Relaxed structures from a DFT study of one Hf atom on free-standing monolayer 1H-MoSe2 with a vacancy of one Mo and three of its Se neighbours (cut from the upper face)

They can include metastable forms and reference structures, such as a clean host or a free molecule. Learned potentials proposed many of the starting structures, and made any amorphous part.

A slab (HfMo26Se51, net moment 2 μB), relaxed in r2SCAN+rVV10:
78
Lattice="14.8664 8.5831 0 -14.8664 8.5831 0 0 0 17" pbc="T T F"
Se -13.159 7.635 6.65
Se -9.915 7.642 6.889
Se 9.885 7.657 6.924
Se 13.193 7.705 6.851
Se -3.315 13.32 6.887
Se -0.013 13.326 6.865
Se 3.281 13.311 6.873
Se 6.601 13.328 6.948
Se -3.277 1.922 6.979
Se 3.216 1.906 6.961
Se -1.634 4.667 7.039
Se 1.585 4.662 7.033
Se -4.96 4.752 6.989
Se 4.915 4.751 6.989
Se 8.236 4.758 6.966
Se -6.614 7.616 6.975
Se -3.301 7.592 7.013
Se -0.023 7.557 7.046
Se 3.255 7.588 7.015
Se 6.571 7.614 6.985
Se -8.286 10.48 6.963
Se -4.963 10.463 6.977
Se -1.653 10.461 7
Se 1.608 10.455 6.994
Se 4.921 10.456 6.973
Se 8.243 10.474 6.975
Mo 1.642 14.386 8.441
Mo -11.625 8.506 8.494
Mo -1.665 14.343 8.466
Mo 4.902 14.309 8.548
Hf 0.16 16.988 8.504
Mo -6.632 5.706 8.628
Mo 6.584 5.705 8.636
Mo 9.937 5.736 8.576
Mo -8.294 8.568 8.608
Mo -4.971 8.563 8.647
Mo 4.923 8.563 8.65
Mo 8.244 8.563 8.631
Mo 11.54 8.566 8.557
Mo -9.944 11.411 8.622
Mo -6.622 11.428 8.62
Mo 3.266 11.447 8.609
Mo 6.575 11.428 8.619
Mo 9.891 11.424 8.639
Mo -3.313 11.453 8.62
Mo -0.016 11.486 8.625
Mo -1.655 2.774 8.702
Mo 1.588 2.763 8.689
Mo -0.022 5.627 8.708
Mo -3.311 5.677 8.667
Mo 3.263 5.67 8.667
Mo -1.668 8.561 8.677
Mo 1.621 8.56 8.676
Se -10.03 7.599 10.219
Se -11.611 10.344 10.248
Se -3.24 13.43 10.214
Se 6.534 13.358 10.247
Se 3.204 13.45 10.192
Se -0.002 13.61 10.181
Se -0.032 1.652 10.312
Se 1.645 4.649 10.349
Se -4.995 4.741 10.301
Se -1.695 4.663 10.35
Se 4.938 4.72 10.297
Se -6.655 7.615 10.285
Se -3.33 7.604 10.32
Se -0.023 7.588 10.337
Se 3.28 7.597 10.319
Se 6.593 7.61 10.296
Se 9.953 7.608 10.255
Se 11.538 10.396 10.288
Se -8.283 10.469 10.274
Se -4.963 10.496 10.284
Se -1.658 10.527 10.295
Se 1.621 10.526 10.294
Se 4.911 10.502 10.283
Se 8.223 10.477 10.285
Se -6.582 13.353 10.256

A slab (HfMo26Se51), relaxed in r2SCAN+rVV10:
78
Lattice="14.8664 8.5831 0 -14.8664 8.5831 0 0 0 17" pbc="T T F"
Se -3.368 13.326 6.729
Se 3.367 13.325 6.729
Se -0.001 13.361 6.714
Se -13.242 7.735 6.756
Se -9.924 7.684 6.839
Se 9.921 7.684 6.838
Se 13.24 7.737 6.758
Se -3.249 1.93 6.911
Se 3.247 1.929 6.911
Se -8.225 4.778 6.861
Se -4.929 4.785 6.912
Se 4.927 4.784 6.912
Se 8.224 4.778 6.862
Se -6.604 7.648 6.894
Se -3.279 7.639 6.929
Se 3.277 7.639 6.929
Se 6.602 7.648 6.894
Se -8.278 10.504 6.886
Se -4.964 10.483 6.874
Se -1.621 10.507 6.904
Se 1.619 10.507 6.904
Se 4.962 10.483 6.874
Se 8.276 10.504 6.886
Se -1.616 4.721 6.956
Se 1.615 4.721 6.956
Se -0.001 7.604 6.968
Mo -1.727 14.35 8.3
Mo 1.726 14.349 8.299
Mo -9.929 5.747 8.462
Mo -6.603 5.738 8.547
Mo 6.601 5.738 8.547
Mo 9.928 5.747 8.462
Mo -11.596 8.548 8.488
Mo 11.592 8.549 8.488
Mo -8.279 8.597 8.54
Mo 8.277 8.597 8.54
Mo -6.61 11.456 8.527
Mo -3.304 11.484 8.498
Mo 3.303 11.484 8.498
Mo 6.608 11.456 8.527
Mo -0.001 11.579 8.518
Mo -4.95 2.864 8.556
Mo -1.673 2.857 8.642
Mo 1.671 2.857 8.642
Mo 4.947 2.864 8.556
Mo -3.286 5.729 8.586
Mo -0.001 5.676 8.63
Mo 3.284 5.729 8.586
Mo -4.956 8.6 8.559
Mo -1.645 8.616 8.592
Mo 1.643 8.616 8.592
Mo 4.954 8.6 8.559
Hf 0.001 16.56 8.764
Se -0.001 1.66 9.979
Se -3.246 13.455 10.091
Se 3.245 13.455 10.09
Se 0 13.856 10.075
Se -8.298 4.797 10.162
Se -4.968 4.773 10.218
Se 4.966 4.773 10.218
Se 8.296 4.797 10.162
Se -9.987 7.604 10.162
Se -6.627 7.646 10.205
Se 6.625 7.646 10.205
Se 9.984 7.604 10.163
Se -3.309 7.66 10.235
Se 3.307 7.66 10.236
Se -11.553 10.397 10.211
Se 11.55 10.398 10.211
Se -8.252 10.503 10.2
Se -4.938 10.537 10.185
Se 4.937 10.537 10.185
Se 8.25 10.503 10.2
Se -1.635 10.605 10.189
Se 1.633 10.605 10.189
Se -1.687 4.733 10.285
Se 1.685 4.733 10.286
Se -0.001 7.647 10.256

A slab (HfMo26Se51, net moment 2 μB), relaxed in r2SCAN+rVV10:
78
Lattice="14.8664 8.5831 0 -14.8664 8.5831 0 0 0 17" pbc="T T F"
Se 13.135 7.652 6.648
Se -13.213 7.72 6.849
Se -9.905 7.674 6.925
Se 9.891 7.659 6.892
Se -3.302 13.329 6.877
Se -0.009 13.341 6.867
Se 3.293 13.336 6.889
Se -3.239 1.923 6.962
Se 3.256 1.938 6.981
Se -1.607 4.68 7.034
Se 1.613 4.685 7.041
Se -8.258 4.774 6.968
Se -4.938 4.768 6.991
Se 4.939 4.769 6.993
Se 8.244 4.762 6.952
Se -6.593 7.631 6.988
Se -3.277 7.605 7.018
Se 0.002 7.574 7.049
Se 3.279 7.609 7.016
Se 6.592 7.632 6.979
Se -8.265 10.491 6.979
Se -4.943 10.474 6.976
Se -1.63 10.471 6.997
Se 1.631 10.477 7.003
Se 4.942 10.479 6.98
Se 8.264 10.497 6.966
Mo -1.66 14.405 8.442
Mo 11.603 8.522 8.494
Mo 1.642 14.36 8.466
Hf -0.182 17.01 8.498
Mo -6.606 5.721 8.638
Mo 6.611 5.723 8.632
Mo 9.943 5.744 8.551
Mo -9.959 5.753 8.578
Mo -11.562 8.582 8.558
Mo -8.266 8.579 8.633
Mo 8.272 8.585 8.612
Mo -9.912 11.441 8.642
Mo -6.596 11.444 8.623
Mo 6.6 11.444 8.623
Mo 9.922 11.427 8.624
Mo -3.287 11.464 8.612
Mo -0.006 11.502 8.627
Mo 3.291 11.469 8.623
Mo -1.609 2.78 8.69
Mo 1.633 2.791 8.703
Mo 0 5.644 8.71
Mo -3.285 5.686 8.669
Mo 3.289 5.694 8.67
Mo -4.945 8.58 8.653
Mo -1.643 8.577 8.679
Mo 1.646 8.578 8.68
Mo 4.949 8.579 8.651
Se 10.009 7.617 10.222
Se 11.59 10.36 10.249
Se 3.218 13.448 10.216
Se -3.223 13.469 10.194
Se -0.019 13.626 10.182
Se 0.01 1.669 10.312
Se -4.96 4.736 10.3
Se 4.973 4.757 10.304
Se -9.975 7.625 10.256
Se -6.615 7.627 10.298
Se -3.302 7.613 10.322
Se 0.001 7.604 10.34
Se 3.308 7.62 10.323
Se 6.633 7.631 10.289
Se -11.561 10.411 10.289
Se -8.245 10.493 10.288
Se -4.932 10.519 10.286
Se -1.642 10.543 10.297
Se 1.636 10.544 10.297
Se 4.941 10.513 10.287
Se 8.262 10.486 10.277
Se -6.555 13.375 10.251
Se 6.56 13.37 10.258
Se -1.667 4.666 10.351
Se 1.673 4.679 10.352

A slab (HfMo26Se51, net moment 2 μB), relaxed in r2SCAN+rVV10:
78
Lattice="14.8664 8.5831 0 -14.8664 8.5831 0 0 0 17" pbc="T T F"
Se 4.916 4.734 6.706
Se -8.298 4.8 6.744
Se -4.95 4.769 6.725
Se 8.282 4.78 6.663
Se -6.633 7.631 6.716
Se -3.292 7.606 6.714
Se 3.292 7.595 6.716
Se 6.623 7.636 6.681
Se 9.993 7.694 6.651
Se -8.312 10.477 6.705
Se -4.944 10.491 6.68
Se -1.633 10.481 6.698
Se 1.657 10.476 6.714
Se 4.955 10.498 6.704
Se 8.285 10.511 6.703
Se -3.215 13.377 6.65
Se 0.07 13.388 6.712
Se 3.277 13.409 6.745
Se -1.44 16.322 6.688
Se 3.057 1.787 6.818
Se -3.177 1.95 6.752
Se 1.591 4.642 6.808
Se -1.591 4.691 6.78
Se 0.007 7.573 6.752
Se -10.036 7.655 6.786
Mo 6.618 5.717 8.323
Mo 9.979 5.761 8.292
Mo 4.964 8.576 8.349
Mo 8.301 8.584 8.333
Mo 11.655 8.587 8.311
Mo -6.605 11.452 8.323
Mo -3.286 11.471 8.333
Mo -1.6 14.357 8.298
Mo 4.902 2.837 8.375
Mo -4.935 2.86 8.378
Mo -6.61 5.729 8.38
Mo -3.298 5.71 8.391
Mo 3.296 5.699 8.391
Mo -8.286 8.582 8.38
Mo -4.955 8.591 8.352
Mo -1.65 8.58 8.371
Mo 1.658 8.573 8.379
Mo 0.003 11.447 8.36
Mo 6.609 11.443 8.364
Mo 3.304 11.452 8.369
Mo 1.655 14.304 8.443
Mo 4.906 14.331 8.424
Hf 0.05 0.239 8.495
Mo -1.578 2.857 8.506
Mo -0.002 5.684 8.451
Mo -11.614 8.564 8.535
Mo 1.562 2.821 8.559
Se -4.958 4.761 10.037
Se 4.983 4.759 10.006
Se -6.604 7.647 10.023
Se -3.313 7.641 10.024
Se 3.325 7.627 10.026
Se 6.643 7.618 9.985
Se 10.012 7.635 9.968
Se 11.583 10.426 10.039
Se -8.258 10.515 10
Se -4.949 10.522 9.987
Se -1.66 10.505 10.01
Se 1.649 10.495 10.024
Se 4.962 10.477 10.015
Se 8.269 10.475 10.011
Se 6.603 13.347 10.034
Se -6.557 13.378 9.954
Se -3.25 13.428 9.961
Se -0.05 13.378 10.021
Se 3.308 1.92 10.135
Se -1.686 4.77 10.11
Se 1.673 4.779 10.126
Se -9.903 7.646 10.113
Se -0.001 7.646 10.051
Se 3.268 13.325 10.076
Se 1.573 16.167 10.149
Se -0.058 1.963 10.35

A slab (HfMo26Se51), relaxed in r2SCAN+rVV10:
78
Lattice="14.8664 8.5831 0 -14.8664 8.5831 0 0 0 17" pbc="T T F"
Se -13.142 7.66 6.647
Se 13.205 7.71 6.839
Se -9.897 7.662 6.893
Se 9.904 7.675 6.926
Se -3.297 13.334 6.892
Se 0.006 13.341 6.868
Se 3.298 13.332 6.877
Se -3.257 1.936 6.98
Se 3.239 1.925 6.962
Se -1.615 4.684 7.043
Se 1.607 4.684 7.034
Se -8.246 4.764 6.953
Se -4.94 4.77 6.995
Se 4.937 4.771 6.992
Se 8.256 4.776 6.97
Se -6.594 7.633 6.981
Se -3.281 7.61 7.019
Se 3.275 7.609 7.019
Se 6.591 7.633 6.989
Se -8.265 10.498 6.967
Se -4.944 10.479 6.982
Se -1.633 10.478 7.005
Se 1.627 10.473 6.998
Se 4.94 10.476 6.978
Se 8.263 10.493 6.98
Se -0.004 7.575 7.05
Mo 1.658 14.411 8.44
Mo -11.61 8.524 8.495
Mo -1.646 14.359 8.467
Hf 0.163 17.013 8.491
Mo -9.946 5.746 8.551
Mo -6.613 5.724 8.633
Mo 6.604 5.724 8.64
Mo 9.957 5.753 8.579
Mo -8.275 8.586 8.613
Mo 8.264 8.581 8.634
Mo 11.564 8.582 8.558
Mo -9.923 11.43 8.624
Mo -6.602 11.445 8.625
Mo 6.594 11.447 8.624
Mo 9.913 11.44 8.643
Mo -3.293 11.469 8.626
Mo 0.004 11.504 8.629
Mo 3.284 11.467 8.612
Mo -1.634 2.787 8.702
Mo 1.61 2.784 8.688
Mo -0.001 5.645 8.712
Mo -3.291 5.695 8.672
Mo 3.284 5.689 8.669
Mo -4.951 8.58 8.653
Mo -1.648 8.579 8.683
Mo 1.64 8.578 8.681
Mo 4.943 8.582 8.654
Se -10.014 7.619 10.222
Se -11.592 10.362 10.248
Se -3.221 13.447 10.218
Se 3.219 13.474 10.194
Se 0.017 13.633 10.182
Se -0.004 1.67 10.309
Se 4.958 4.738 10.301
Se -4.974 4.758 10.306
Se -6.637 7.632 10.29
Se -3.31 7.62 10.326
Se -0.002 7.605 10.342
Se 3.3 7.615 10.323
Se 6.613 7.629 10.3
Se 9.975 7.627 10.256
Se 11.564 10.412 10.291
Se -8.264 10.487 10.278
Se -4.944 10.514 10.29
Se -1.638 10.545 10.3
Se 1.641 10.545 10.298
Se 4.929 10.522 10.287
Se 8.244 10.495 10.288
Se -6.562 13.372 10.261
Se 6.552 13.377 10.252
Se -1.673 4.678 10.352
Se 1.667 4.668 10.351

A slab (HfMo26Se51), relaxed in r2SCAN+rVV10:
78
Lattice="14.8664 8.5831 0 -14.8664 8.5831 0 0 0 17" pbc="T T F"
Se -0.001 1.97 6.652
Se -13.186 7.614 6.801
Se 13.185 7.614 6.801
Se -3.32 1.927 6.898
Se 3.318 1.927 6.898
Se -1.673 4.789 6.921
Se 1.671 4.789 6.921
Se -9.872 7.643 6.927
Se 9.87 7.643 6.927
Se -3.318 13.311 6.927
Se -0.001 13.323 6.902
Se 3.316 13.311 6.927
Se -8.243 4.758 7.024
Se -4.955 4.757 7.028
Se 4.953 4.757 7.028
Se 8.241 4.758 7.024
Se -6.594 7.625 7.04
Se -3.304 7.638 7.035
Se 3.302 7.638 7.035
Se 6.592 7.625 7.04
Se -0.001 7.657 7.012
Se -8.271 10.495 7.035
Se -4.965 10.481 7.04
Se -1.643 10.498 7.032
Se 1.641 10.498 7.033
Se 4.962 10.481 7.04
Se 8.269 10.495 7.035
Hf -0.001 0.144 8.41
Mo -1.562 2.819 8.469
Mo 1.56 2.819 8.469
Mo -11.593 8.56 8.491
Mo 11.591 8.56 8.491
Mo -1.666 14.341 8.488
Mo 1.664 14.341 8.488
Mo -9.951 5.747 8.614
Mo -0.001 5.685 8.598
Mo 9.949 5.747 8.614
Mo -4.901 2.836 8.663
Mo 4.899 2.836 8.663
Mo -6.601 5.714 8.691
Mo -3.287 5.701 8.661
Mo 3.285 5.701 8.661
Mo 6.599 5.714 8.691
Mo -8.278 8.574 8.672
Mo -4.951 8.58 8.704
Mo -1.648 8.59 8.689
Mo 1.646 8.589 8.689
Mo 4.949 8.58 8.704
Mo 8.276 8.574 8.672
Mo -6.615 11.442 8.693
Mo 6.613 11.441 8.693
Mo -3.301 11.467 8.672
Mo -0.001 11.502 8.668
Mo 3.299 11.467 8.672
Se -3.05 1.776 10.207
Se 3.047 1.775 10.207
Se -1.586 4.632 10.237
Se 1.584 4.632 10.237
Se -0.001 13.627 10.221
Se -4.92 4.734 10.331
Se 4.917 4.734 10.331
Se -8.304 4.795 10.316
Se 8.302 4.795 10.316
Se -10.032 7.65 10.256
Se -6.627 7.625 10.347
Se -3.285 7.6 10.343
Se -0.001 7.573 10.311
Se 3.283 7.6 10.343
Se 6.625 7.625 10.347
Se 10.031 7.65 10.256
Se -8.309 10.483 10.332
Se -4.946 10.507 10.348
Se -1.639 10.53 10.332
Se 1.637 10.53 10.332
Se 4.944 10.507 10.348
Se 8.306 10.483 10.332
Se -3.233 13.447 10.257
Se 3.231 13.447 10.257
